Relaxed point defects in Lu3Al5O12 (Ia-3d)

Each is one defect in a periodic cell, named by the atoms that it adds and removes. Nearby atoms may have rearranged, and its site needn't be the most stable one. Unless it was free, the lattice is the bulk crystal's, which may come from another functional.

One interstitial H atom (Al20HLu12O48, net moment 1 μB), relaxed in r2SCAN with the lattice free:
81
Lattice="5.9551 5.9515 -5.9551 5.9515 5.9552 5.9552 5.9552 -5.9552 5.9515" pbc="T T T"
O 7.148 3.605 -3.326
Al 8.923 2.987 -2.965
Lu 7.444 5.954 -2.977
O 9.284 4.762 -2.347
O 5.605 5.325 -1.784
Lu 5.955 2.975 -1.487
O 8.304 2.625 -1.19
O 3.593 3.324 -1.202
O 9.552 8.577 -1.195
O 7.741 6.304 -0.627
O 11.297 4.18 -0.347
Al 5.953 0 0.004
Al 11.909 0.001 0
Lu 2.979 1.489 0.002
Al 8.933 1.488 -0.001
Lu 8.934 4.465 0.003
Al 5.966 5.943 -0.008
Al 11.909 5.955 0.004
Al 8.931 7.441 0.001
O 5.334 1.78 0.358
O 6.584 4.168 0.352
O 11.288 10.127 0.356
O 1.774 -0.346 0.616
O 7.737 0.352 0.621
O 10.129 6.31 0.623
O 9.555 2.62 1.197
Al 5.956 2.978 1.489
Lu 11.91 2.975 1.489
Al 11.91 8.932 1.491
O 5.602 -0.621 1.782
O 11.555 0.62 1.78
O 12.262 5.332 1.784
O 9.288 -1.198 2.356
O 3.334 1.197 2.357
O 8.585 4.75 2.365
O 7.152 2.357 2.625
O 4.759 3.598 2.626
O 10.712 8.309 2.623
Al 4.466 -0.001 2.98
Lu 7.445 0.002 2.975
Al 10.423 -0.002 2.978
Al 2.98 2.977 2.977
Al 8.936 2.974 2.977
Al 7.452 5.943 2.987
Al 13.389 5.945 2.989
Lu 10.42 5.954 2.978
Al 8.932 8.929 2.977
O 7.156 -2.358 3.329
O 13.114 2.361 3.324
O 10.716 3.597 3.33
O 9.287 1.195 3.598
O 14.535 4.753 3.597
O 8.579 7.148 3.6
O 5.602 0.621 4.176
O 6.306 5.335 4.179
O 12.255 6.568 4.183
Al 5.964 -2.965 4.475
Lu 5.952 2.975 4.468
Al 11.921 2.984 4.457
O 8.312 3.329 4.757
O 7.734 -0.352 5.335
O 10.125 5.602 5.336
O 16.082 6.307 5.334
O 6.577 -4.171 5.602
O 11.315 1.768 5.566
O 12.529 4.176 5.603
Al 8.925 -1.498 5.943
Lu 8.926 1.489 5.948
Al 8.919 4.475 5.948
Lu 14.889 4.465 5.957
O 6.575 1.782 6.31
O 10.141 -0.389 6.549
O 8.312 -2.625 7.148
O 14.266 2.622 7.15
O 9.524 3.367 7.165
H 10.416 1.493 7.448
Lu 11.916 2.984 7.443
O 12.298 0.594 7.723
O 8.543 1.21 8.34
Lu 10.42 -0.007 8.938
O 10.699 2.385 9.321
